Relaxed structures from a DFT study of the aqueous cleavage of the Ge-N bond of Ge(OH)3-NHGe(OH)3 (a cluster model of the oxidised surface of a nitride of Ge) by HCl; 3 further explicit waters, its parts already together

They can include metastable forms and fragments. Learned potentials proposed many of the starting structures.

The reactants' complex (1 Cl, 2 Ge, 14 H, 1 N and 9 O atoms, singlet), relaxed in B3LYP-D4 in a continuum of water:
27
pbc="F F F"
O 2.33 -0.729 1.73
Ge 1.398 -0.625 0.254
O 1.55 -2.177 -0.549
O 1.837 0.803 -0.681
N -0.463 -0.377 0.778
Ge -1.933 -0.325 -0.483
O -2.009 -1.87 -1.314
O -1.743 1.118 -1.464
O -3.394 -0.034 0.459
Cl 0.581 0.981 -3.522
O 1.908 1.408 3.274
O -0.491 2.134 2.091
O 0.188 -2.032 -2.884
H 2.219 0.078 2.314
H 1.102 -2.191 -1.436
H 1.442 0.838 -1.591
H -0.68 -1.115 1.465
H -1.249 2.326 2.666
H -1.011 1.062 -2.133
H -3.642 -0.785 1.023
H -0.505 0.53 1.305
H 2.567 2.109 3.154
H 1.072 1.771 2.898
H 0.342 -1.119 -3.233
H -0.471 2.86 1.447
H 0.3 -2.637 -3.634
H -1.244 -2 -1.936

The products' complex (1 Cl, 2 Ge, 14 H, 1 N and 9 O atoms, singlet), relaxed in B3LYP-D4 in a continuum of water:
27
pbc="F F F"
O -2.481 -2.895 0.197
Ge -1.329 -1.586 -0.161
O -1.008 -1.604 -1.902
O -2.112 -0.063 0.353
N 0.221 -1.82 0.803
Ge 0.986 1.881 0.756
O 0.34 2.316 2.334
O 1.87 0.347 0.7
O -0.337 1.91 -0.431
Cl 2.456 3.396 0.288
O 0.44 0.59 -2.639
O -1.586 0.554 3
O 2.947 0.003 -1.836
H -3.321 -2.797 -0.283
H -0.485 -0.818 -2.205
H -1.59 0.715 0.036
H 0.754 -2.629 0.471
H -0.381 1.687 2.626
H 1.243 -0.453 0.745
H -0.057 1.508 -1.301
H 1.398 0.372 -2.483
H 0.38 0.965 -3.53
H -2.358 0.957 3.426
H -1.893 0.289 2.101
H 3.198 -0.923 -1.972
H 0.026 -1.965 1.798
H 2.677 0.062 -0.89

An intermediate (1 Cl, 2 Ge, 14 H, 1 N and 9 O atoms, singlet), relaxed in B3LYP-D4 in a continuum of water:
27
pbc="F F F"
O 2.692 1.315 0.582
Ge 1.463 0.119 0.966
O 1.643 -1.388 0.052
O 1.606 -0.116 2.7
N -0.267 0.838 0.533
Ge -1.831 -0.269 -0.159
O -2.008 -0.985 1.484
O -2.629 1.285 -0.564
O -0.682 -1.015 -1.349
Cl -3.624 -1.545 -0.996
O -0.277 -1.882 3.422
O 0.531 0.831 -3.058
O 2.88 1.75 -2.045
H 2.783 1.468 -0.404
H 0.897 -1.472 -0.585
H 0.944 -0.779 3.044
H -0.11 1.569 -0.173
H -2.769 -1.587 1.517
H -3.504 1.137 -0.958
H -1.111 -1.7 -1.888
H -0.605 1.342 1.364
H -0.924 -1.586 2.739
H -0.112 1.551 -3.148
H 0.096 0.179 -2.463
H -0.7 -1.685 4.272
H 2.035 1.403 -2.431
H 3.582 1.221 -2.453
